Relaxed structures: Ge/GaAs0.75Sb0.25 on Ge(110)

Each layer is strained to the substrate's lattice, and an alloy is one quasirandom cell.

A superlattice of the two layers (As24Ga32Ge64Sb8), relaxed in r2SCAN:
128
Lattice="7.9903 0 0 0 11.3 0 0 0 32.4962" pbc="T T T"
Ge 0.007 0.072 1.04
Ge 1.974 4.242 0.984
Ge 6.017 4.241 1.036
Ge 6.008 9.949 0.978
Ge 1.984 9.954 1.019
Ge 3.994 5.613 1.094
Ge 0.003 5.657 1.136
Ge 3.992 -0.001 1.156
Ge 7.987 1.504 3.027
Ge 1.997 2.899 3.027
Ge 3.999 7.133 3.016
Ge 1.991 8.54 3.015
Ge 6 8.552 2.997
Ge 3.999 1.502 3.069
Ge 5.994 2.906 3.068
Ge 7.988 7.141 3.062
Ge 0.001 0.056 5.006
Ge 3.994 0.065 5.042
Ge 2.001 4.315 5.027
Ge 0 5.721 5.049
Ge 3.996 5.734 5.029
Ge 2.002 9.946 5.023
Ge 5.989 9.948 5.016
Ge 5.99 4.318 5.055
Ge 0 1.478 7.01
Ge 3.994 1.48 7.035
Ge 1.998 2.895 7.026
Ge 5.992 2.892 7.039
Ge 0.001 7.135 7.038
Ge 3.994 7.137 7.031
Ge 1.996 8.547 7.033
Ge 5.993 8.547 7.029
Ge 0 0.072 9.017
Ge 3.993 0.069 9.028
Ge 1.996 4.304 9.034
Ge 5.993 4.303 9.037
Ge 3.995 5.718 9.024
Ge 7.989 5.719 9.029
Ge 1.996 9.959 9.033
Ge 5.993 9.958 9.033
Ge 0 1.477 11.022
Ge 3.993 1.478 11.022
Ge 1.996 2.892 11.039
Ge 5.992 2.888 11.033
Ge 0 7.132 11.022
Ge 3.993 7.132 11.021
Ge 1.996 8.546 11.035
Ge 5.992 8.545 11.038
Ge 0 0.078 13.03
Ge 3.993 0.078 13.02
Ge 1.997 4.312 13.04
Ge 5.992 4.314 13.02
Ge 3.995 5.726 13.019
Ge 7.988 5.724 13.015
Ge 1.997 9.962 13.038
Ge 5.991 9.965 13.043
Ge 3.999 1.435 15.045
Ge 1.998 2.841 15.009
Ge 5.991 2.85 14.98
Ge 7.985 7.073 15.045
Ge 1.996 8.473 14.99
Ge 5.992 8.487 15.007
Ge 7.985 1.435 15.065
Ge 3.998 7.073 15.053
As 5.99 4.184 17.035
Ga 0.001 5.617 16.99
Ga 3.993 5.627 17.01
As 1.999 9.833 17.027
Ga 0.004 11.249 16.999
Ga 3.989 11.252 16.966
As 1.999 4.191 17.067
As 5.989 9.828 17.068
Ga 5.994 2.637 18.935
As 0.018 1.288 19.042
As 3.974 1.291 18.996
Ga 1.993 2.721 19.044
As 0.019 7.008 19.003
As 3.975 7.004 19.043
Ga 1.991 8.427 19.041
Ga 5.998 8.387 19.076
Sb 6.008 4.122 21.049
Ga 0.09 5.622 20.978
Ga 3.898 5.586 21.013
Ga 3.997 11.202 20.989
As 1.975 4.122 21.063
As 1.982 9.844 21.064
As 6.01 9.84 21.068
Ga -0.001 11.276 21.107
As 0.022 1.31 23.201
Sb 3.989 1.305 23.179
Ga 1.917 2.836 23.173
Sb 0.015 6.997 23.175
Sb 3.979 6.994 23.184
Ga 1.999 8.601 23.178
Ga 5.991 8.574 23.164
Ga 6.091 2.774 23.264
As 1.982 4.129 25.271
As 6.01 4.132 25.286
Ga 0.006 5.543 25.339
Ga 3.991 5.516 25.326
As 1.982 9.828 25.274
As 6.009 9.825 25.271
Ga 0.014 11.243 25.258
Ga 3.985 11.17 25.335
Ga 5.997 2.649 27.211
As 0.015 1.304 27.281
As 3.979 1.307 27.281
Ga 1.991 2.72 27.273
As 0.015 7.003 27.281
As 3.98 6.997 27.28
Ga 1.986 8.412 27.266
Ga 6.005 8.389 27.277
As 1.979 4.118 29.288
Sb 6.003 4.116 29.33
Ga 0.089 5.609 29.253
Ga 3.899 5.585 29.265
As 1.984 9.825 29.289
As 6.008 9.823 29.28
Ga 3.997 11.186 29.255
Ga 0 11.252 29.327
As 0.023 1.34 31.409
Sb 3.984 1.35 31.425
Ga 1.907 2.899 31.435
Sb 0.021 7.057 31.419
Sb 3.974 7.054 31.408
Ga 5.991 8.642 31.423
Ga 1.999 8.685 31.46
Ga 6.096 2.814 31.573
